Relaxed structures: I4/mmm Ba2ZnN2(001) on Pnma SrZrO3(010)

2 cells of Ba2ZnN2(001) on 1 of SrZrO3(010), with [110] along [001]; the film is strained by −0.6% and −1.4% in the plane and +1.0% along its normal. The learned potential PET-MAD placed the film on the substrate, for up to three pairs of terminations. DFT then relaxed up to 6 Å on each side of the interface, with the rest of the substrate held and the rest of the film rigid, and the same atoms of each slab alone.

The interface (16 Ba, 16 N, 30 O, 10 Sr, 8 Zn and 10 Zr atoms), relaxed in r2SCAN+rVV10:
90
Lattice="5.782 0 0 0 5.8258 0 0 0 57.6" pbc="T T F"
O 3.272 2.736 6.74
O 5.402 5.648 6.739
Sr 3.007 0.238 6.884
Sr 5.671 3.154 6.888
O 1.163 1.737 8.486
O 1.73 4.651 8.485
Zr 0.014 0.02 8.74
Zr 2.879 2.931 8.74
O 4.058 1.171 9.041
O 4.616 4.085 9.042
O 0.414 0.118 10.836
O 2.478 3.032 10.837
Sr 2.914 5.641 10.85
Sr 5.761 2.729 10.851
O 4.118 1.238 12.562
O 4.555 4.151 12.562
Zr 0 0 12.875
Zr 2.891 2.913 12.875
O 1.227 1.675 13.188
O 1.664 4.588 13.188
Sr 2.855 0.178 14.926
O 3.312 2.806 14.926
Sr 0.036 3.091 14.926
O 5.361 5.718 14.926
O 1.227 1.675 16.663
O 1.664 4.588 16.663
Zr 0 0 16.976
Zr 2.891 2.913 16.976
O 4.118 1.238 17.289
O 4.555 4.151 17.289
O 0.42 0.107 19.027
Sr 5.746 2.735 19.027
O 2.47 3.02 19.027
Sr 2.927 5.648 19.027
O 4.101 1.22 20.801
O 4.572 4.133 20.801
Zr 2.875 2.912 21.077
Zr 0.015 5.824 21.077
O 1.196 1.705 21.357
O 1.695 4.618 21.357
Sr 2.901 0.159 23.117
O 3.213 2.82 23.131
Sr 5.769 3.07 23.118
O 5.459 5.733 23.131
O 1.209 1.696 25.007
O 1.682 4.609 25.007
Zr 5.769 0.011 25.214
Zr 2.902 2.924 25.214
O 4.09 1.213 25.268
O 4.583 4.125 25.268
Ba 5.771 2.878 27.162
Ba 2.899 5.792 27.162
N 2.825 2.906 27.415
N 0.065 5.819 27.415
Zn 2.864 2.874 29.22
Zn 0.017 5.786 29.219
N 2.886 2.853 31.029
N 5.767 5.765 31.029
Ba 5.773 2.859 31.223
Ba 2.89 5.772 31.223
Ba 2.886 2.857 33.67
Ba 5.777 5.77 33.67
N 5.777 2.854 33.875
N 2.886 5.767 33.875
Zn 5.777 2.857 35.7
Zn 2.886 5.77 35.7
N 5.778 2.856 37.525
N 2.887 5.769 37.525
Ba 2.887 2.858 37.728
Ba 5.778 5.771 37.728
Ba 5.777 2.857 40.191
Ba 2.886 5.77 40.191
N 2.886 2.854 40.395
N 5.777 5.767 40.395
Zn 2.886 2.857 42.22
Zn 5.777 5.77 42.22
N 2.887 2.856 44.045
N 5.778 5.769 44.045
Ba 5.778 2.858 44.248
Ba 2.887 5.771 44.248
Ba 2.885 2.857 46.695
Ba 5.776 5.769 46.695
N 5.772 2.858 46.851
N 2.881 5.771 46.851
Zn 0 2.856 48.667
Zn 2.891 5.769 48.667
N 0.013 2.853 50.472
N 2.904 5.766 50.472
Ba 2.903 2.861 50.882
Ba 0.012 5.774 50.882

The strained slab of I4/mmm Ba2ZnN2(001) alone (16 Ba, 16 N and 8 Zn atoms), relaxed in r2SCAN+rVV10:
40
Lattice="5.782 0 0 0 5.8258 0 0 0 38.4" pbc="T T F"
Ba 0.087 2.727 7.33
Ba 2.978 5.64 7.33
N 3.141 2.497 7.67
N 0.25 5.41 7.67
Zn 2.956 2.745 9.458
Zn 0.065 5.657 9.458
N 2.857 2.879 11.27
N 5.748 5.792 11.269
Ba 0.003 2.82 11.455
Ba 2.894 5.733 11.455
Ba 2.879 2.837 13.906
Ba 5.77 5.75 13.906
N 5.77 2.834 14.111
N 2.879 5.747 14.111
Zn 5.77 2.837 15.936
Zn 2.879 5.749 15.936
N 5.771 2.836 17.761
N 2.88 5.749 17.761
Ba 2.88 2.837 17.964
Ba 5.771 5.75 17.964
Ba 5.77 2.837 20.427
Ba 2.879 5.75 20.427
N 2.879 2.834 20.631
N 5.77 5.747 20.631
Zn 2.879 2.837 22.456
Zn 5.77 5.749 22.456
N 2.88 2.836 24.282
N 5.771 5.749 24.282
Ba 5.771 2.837 24.484
Ba 2.88 5.75 24.484
Ba 2.878 2.836 26.931
Ba 5.769 5.749 26.931
N 5.765 2.837 27.087
N 2.874 5.75 27.087
Zn 5.775 2.836 28.903
Zn 2.884 5.749 28.903
N 0.006 2.833 30.708
N 2.897 5.746 30.708
Ba 2.896 2.841 31.118
Ba 0.005 5.753 31.118

The interface (16 Ba, 16 N, 30 O, 10 Sr, 8 Zn and 10 Zr atoms), relaxed in r2SCAN+rVV10:
90
Lattice="5.782 0 0 0 5.8258 0 0 0 60.48" pbc="T T F"
O 4.189 1.306 7.939
O 4.484 4.22 7.934
Zr 5.714 0.023 8.212
Zr 2.957 2.938 8.211
O 1.35 1.535 8.434
O 1.542 4.449 8.436
Sr 2.829 0.134 10.055
Sr 0.061 3.045 10.053
O 3.302 2.832 10.165
O 5.373 5.742 10.165
O 1.225 1.672 11.892
O 1.665 4.585 11.893
Zr 2.884 2.901 12.223
Zr 0.005 5.813 12.224
O 4.118 1.238 12.522
O 4.555 4.151 12.522
O 0.42 0.107 14.26
Sr 5.746 2.735 14.26
O 2.47 3.02 14.26
Sr 2.927 5.648 14.26
O 4.118 1.238 15.998
O 4.555 4.151 15.998
Zr 0 0 16.311
Zr 2.891 2.913 16.311
O 1.227 1.675 16.624
O 1.664 4.588 16.624
Sr 2.855 0.178 18.362
O 3.312 2.806 18.362
Sr 0.036 3.091 18.362
O 5.361 5.718 18.362
O 1.227 1.675 20.099
O 1.664 4.588 20.099
Zr 0 0 20.412
Zr 2.891 2.913 20.412
O 4.118 1.238 20.725
O 4.555 4.151 20.725
O 0.417 0.107 22.457
Sr 5.75 2.732 22.454
O 2.474 3.019 22.457
Sr 2.922 5.645 22.454
O 4.102 1.22 24.238
O 4.571 4.132 24.238
Zr 0.015 0.003 24.522
Zr 2.875 2.917 24.522
O 1.195 1.705 24.79
O 1.696 4.618 24.79
Sr 2.954 0.175 26.468
Sr 5.718 3.087 26.468
O 3.227 2.795 26.565
O 5.446 5.708 26.566
Ba 5.756 0.092 29.018
Ba 2.916 3.005 29.018
N 2.854 0.091 29.087
N 0.036 3.003 29.087
Zn 2.866 0.085 30.904
Zn 0.024 2.998 30.904
N 2.89 0.079 32.722
N 5.781 2.993 32.722
Ba 5.779 0.077 32.942
Ba 2.894 2.991 32.941
Ba 2.891 0.075 35.384
Ba 0 2.988 35.384
N 0 0.073 35.588
N 2.891 2.986 35.588
Zn 0 0.075 37.413
Zn 2.891 2.988 37.413
N 0.001 0.075 39.239
N 2.892 2.988 39.239
Ba 2.892 0.076 39.441
Ba 0.001 2.989 39.441
Ba 0 0.075 41.904
Ba 2.891 2.988 41.904
N 2.891 0.073 42.108
N 0 2.986 42.108
Zn 2.891 0.075 43.933
Zn 0 2.988 43.933
N 2.892 0.075 45.759
N 0.001 2.988 45.759
Ba 0.001 0.076 45.961
Ba 2.892 2.989 45.961
Ba 2.89 0.075 48.408
Ba 5.781 2.988 48.408
N 5.777 0.076 48.564
N 2.886 2.989 48.564
Zn 0.005 0.074 50.38
Zn 2.896 2.987 50.38
N 0.018 0.072 52.185
N 2.909 2.985 52.185
Ba 2.908 0.079 52.596
Ba 0.017 2.992 52.596
